Relaxed structures from a DFT study of the aqueous half-reaction [Fe(OH)2(H2O)4]⁺ + H⁺ + e⁻ ⇌ [Fe(OH)(H2O)5]⁺

They can include metastable forms and fragments. Learned potentials proposed many of the starting structures.

A dissolved species (1 Fe, 10 H and 6 O atoms, charge +1, sextet), relaxed in B3LYP-D4 in a continuum of water:
17
pbc="F F F"
Fe 0.219 0.369 0.244
O 0.378 2.191 -0.121
O 0.97 0.338 1.952
O 1.976 -0.216 -0.862
O -0.711 -0.052 -1.723
O -0.111 -1.794 0.336
O -1.86 0.484 0.816
H 0.053 2.507 -0.978
H 2.718 0.404 -0.762
H -0.13 0.142 -2.476
H 1.06 -0.513 2.407
H -0.823 -2.121 -0.239
H -2.152 -0.247 1.386
H -0.295 -2.155 1.219
H -2.09 1.298 1.294
H 2.325 -1.086 -0.607
H -1.526 0.45 -1.886

A dissolved species (1 Fe, 8 H and 5 O atoms, charge +1, sextet), relaxed in B3LYP-D4 in a continuum of water:
14
pbc="F F F"
Fe 0.132 0.043 -0.181
O -0.301 -0.701 1.714
O -0.991 -0.083 -1.634
O 0.688 -2.004 -0.462
O 1.783 0.829 -0.359
O -0.762 1.803 0.645
H -0.605 -1.621 1.798
H -1.264 0.739 -2.072
H -0.446 2.628 0.238
H 2.031 1.222 -1.211
H 0.825 -2.236 -1.397
H 1.492 -2.294 0.002
H -1.733 1.842 0.604
H -0.848 -0.166 2.314

A dissolved species (1 Fe, 10 H and 6 O atoms, charge +1, sextet), relaxed in B3LYP-D4 in a continuum of water:
17
pbc="F F F"
Fe 0.307 -0.157 0.425
O -1.421 -1.455 0.514
O -1.085 1.296 -0.45
O 1.795 1.179 -0.388
O 0.293 -0.842 -1.675
O 0.115 0.658 2.094
O 1.52 -1.493 0.892
H -1.722 1.687 0.17
H -0.462 1.432 2.178
H -2.263 -0.989 0.656
H 1.509 2.107 -0.433
H 0.497 -0.155 -2.331
H 1.81 -2.091 0.186
H -1.606 0.999 -1.214
H 2.624 1.185 0.119
H -1.369 -2.12 1.222
H -0.543 -1.241 -1.966

A dissolved species (1 Fe, 10 H and 6 O atoms, charge +1, sextet), relaxed in B3LYP-D4 in a continuum of water:
17
pbc="F F F"
Fe 0.238 0.372 0.34
O 0.373 2.199 -0.007
O 1.005 0.331 2.04
O 1.995 -0.178 -0.788
O -0.695 -0.04 -1.632
O -0.051 -1.795 0.414
O -1.825 0.457 0.977
H 0.024 2.522 -0.852
H 2.728 0.452 -0.686
H -0.101 0.134 -2.38
H 1.113 -0.525 2.482
H -0.706 -2.145 -0.213
H -2.302 1.243 0.662
H -0.289 -2.159 1.282
H -2.37 -0.303 0.712
H 2.358 -1.045 -0.541
H -1.496 0.481 -1.809

A dissolved species with 12 outer waters (1 Fe, 34 H and 18 O atoms, charge +1, sextet), relaxed in B3LYP-D4 in a continuum of water:
53
pbc="F F F"
Fe -0.32 0.805 0.326
O 0.274 2.564 -0.019
O 0.808 0.462 1.838
O 0.949 -0.159 -1.09
O -1.72 0.953 -1.295
O -1.229 -1.15 0.564
O -1.928 1.572 1.594
H -0.212 3.06 -0.695
H 1.709 0.412 -1.39
H -2.116 0.092 -1.571
H 0.805 -0.46 2.151
H -1.567 -1.535 -0.288
H -2.526 0.844 1.913
H -0.607 -1.794 0.995
H -1.486 1.936 2.403
H 1.387 -0.981 -0.74
H -2.458 1.584 -1.1
O 3.16 1.222 -1.759
H 3.346 1.524 -2.661
H 3.139 2.034 -1.179
O -2.239 -1.651 -1.847
H -1.534 -1.748 -2.531
H -3.008 -2.206 -2.117
O -3.424 2.847 -0.354
H -4.368 2.645 -0.263
H -3.019 2.571 0.498
O 2.901 3.151 0.086
H 1.915 3.03 0.073
H 3.19 2.544 0.809
O 3.444 1.134 1.937
H 2.488 0.873 1.909
H 3.884 0.512 1.321
O 0.021 -1.5 -3.388
H 0.377 -0.944 -2.66
H -0.081 -0.896 -4.139
O -0.21 2.246 3.593
H -0.397 1.856 4.46
H 0.295 1.552 3.093
O 4.449 -0.557 -0.124
H 4.149 0.064 -0.832
H 5.376 -0.761 -0.315
O -3.331 -0.632 2.262
H -2.684 -1.036 1.639
H -4.193 -0.71 1.825
O 0.666 -2.484 1.886
H 0.579 -3.357 2.296
H 1.373 -2.563 1.2
O 2.375 -2.283 -0.2
H 3.233 -1.787 -0.158
H 2.502 -2.993 -0.847
O -4.395 -3.194 -2.583
H -5.242 -2.726 -2.503
H -4.499 -3.98 -2.024

A dissolved species (1 Fe, 11 H and 6 O atoms, charge +1, quintet), relaxed in B3LYP-D4 in a continuum of water:
18
pbc="F F F"
Fe 0.002 -0.105 -0.21
O -0.05 -1.014 -1.925
O 0.894 1.818 -0.847
O -0.913 -1.772 0.927
O 0.225 0.772 1.805
O -1.985 0.897 -0.247
O 2.09 -0.853 0.284
H 1.803 1.764 -1.183
H 2.212 -1.086 1.219
H 0.218 1.742 1.825
H -2.11 1.523 -0.978
H -0.354 -2.56 1.009
H 0.225 -0.474 -2.679
H -1.763 -2.098 0.589
H -2.744 0.294 -0.301
H 0.403 2.316 -1.52
H -0.458 0.498 2.439
H 2.307 -1.661 -0.206

A dissolved species (1 Fe, 9 H and 5 O atoms, charge +1, quintet), relaxed in B3LYP-D4 in a continuum of water:
15
pbc="F F F"
Fe 0.115 0.191 0.412
O 1.565 -0.775 -0.807
O 0.173 1.749 -1.137
O -1.908 -0.037 -0.206
O 0.62 1.18 1.962
O -0.128 -1.734 1.414
H 1.696 -0.48 -1.722
H -0.44 2.493 -1.025
H -1.025 -2.093 1.512
H 0.775 2.125 1.819
H -2.326 -0.912 -0.169
H 1.038 2.153 -1.312
H 1.623 -1.744 -0.824
H -2.196 0.365 -1.041
H 0.419 -2.481 1.123

A dissolved species (1 Fe, 7 H and 4 O atoms, charge +1, quintet), relaxed in B3LYP-D4 in a continuum of water:
12
pbc="F F F"
Fe -0.341 -0.35 0.435
O -1.606 -1.454 1.267
O 1.52 0.347 1.023
O 0.288 -1.116 -1.431
O -1.244 1.321 -0.459
H -1.301 -2.021 1.991
H 1.601 0.806 1.877
H 2.054 0.857 0.39
H 0.169 -0.574 -2.228
H 1.164 -1.528 -1.514
H -1.007 1.549 -1.374
H -1.297 2.162 0.023

A dissolved species (1 Fe, 11 H and 6 O atoms, charge +1, quintet), relaxed in B3LYP-D4 in a continuum of water:
18
pbc="F F F"
Fe -0.146 0.253 -0.112
O 2.073 0.352 -0.152
O 0.272 -1.566 1.079
O -2.264 -0.285 0.144
O -0.507 1.919 -1.043
O -0.084 -1.114 -1.876
O -0.216 1.168 1.956
H 2.471 0.358 -1.037
H 2.459 1.116 0.305
H 1.043 -2.076 0.782
H -0.461 -2.202 1.101
H -2.567 -1.104 -0.279
H -2.607 -0.323 1.051
H 0.277 2.368 -1.391
H 0.755 -1.109 -2.364
H -0.762 -0.928 -2.545
H 0.594 1.041 2.476
H -0.33 2.131 1.906

A dissolved species with 12 outer waters (1 Fe, 35 H and 18 O atoms, charge +1, quintet), relaxed in B3LYP-D4 in a continuum of water:
54
pbc="F F F"
Fe 0.06 0.093 0.155
O 2.176 0.535 -0.433
O 0.646 -1.665 1.274
O -2.001 -0.413 0.699
O -0.564 1.752 -0.8
O 0.146 -1.262 -1.621
O 0.274 1.054 2.188
H 2.226 0.592 -1.414
H 2.565 1.368 -0.072
H 1.615 -1.811 1.273
H 0.212 -2.488 0.93
H -2.385 -1.19 0.225
H -2.071 -0.583 1.664
H -1.452 1.993 -0.499
H 0.811 -0.899 -2.241
H -0.683 -1.285 -2.147
H 1.201 1.001 2.52
H 0.017 2.01 2.248
O -0.728 1.381 -3.35
H -0.693 1.586 -2.348
H -1.009 2.198 -3.788
O 1.804 0.4 -3.142
H 2.356 0.318 -3.933
H 0.969 0.857 -3.415
O 3.37 -1.274 1.203
H 3.126 -0.692 0.443
H 4.17 -1.754 0.944
O -1.686 -0.401 3.456
H -1.317 -1.224 3.811
H -0.903 0.114 3.143
O 3.221 2.691 0.901
H 3.237 2.153 1.727
H 4.143 2.924 0.713
O -0.447 3.68 2.246
H -0.01 4.191 2.945
H 0.038 3.908 1.409
O -2.16 -0.944 -3.184
H -1.757 -0.053 -3.351
H -2.125 -1.41 -4.033
O 2.933 0.843 2.903
H 3.228 0.015 2.455
H 3.262 0.799 3.813
O 0.867 3.889 -0.12
H 1.727 3.541 0.19
H 0.362 3.079 -0.43
O -2.848 -2.451 -0.885
H -3.771 -2.799 -0.869
H -2.733 -1.982 -1.738
O -5.419 -3.434 -0.821
H -5.943 -3.057 -0.096
H -5.448 -4.392 -0.668
O -0.784 -3.791 0.358
H -0.311 -4.339 -0.286
H -1.516 -3.369 -0.153
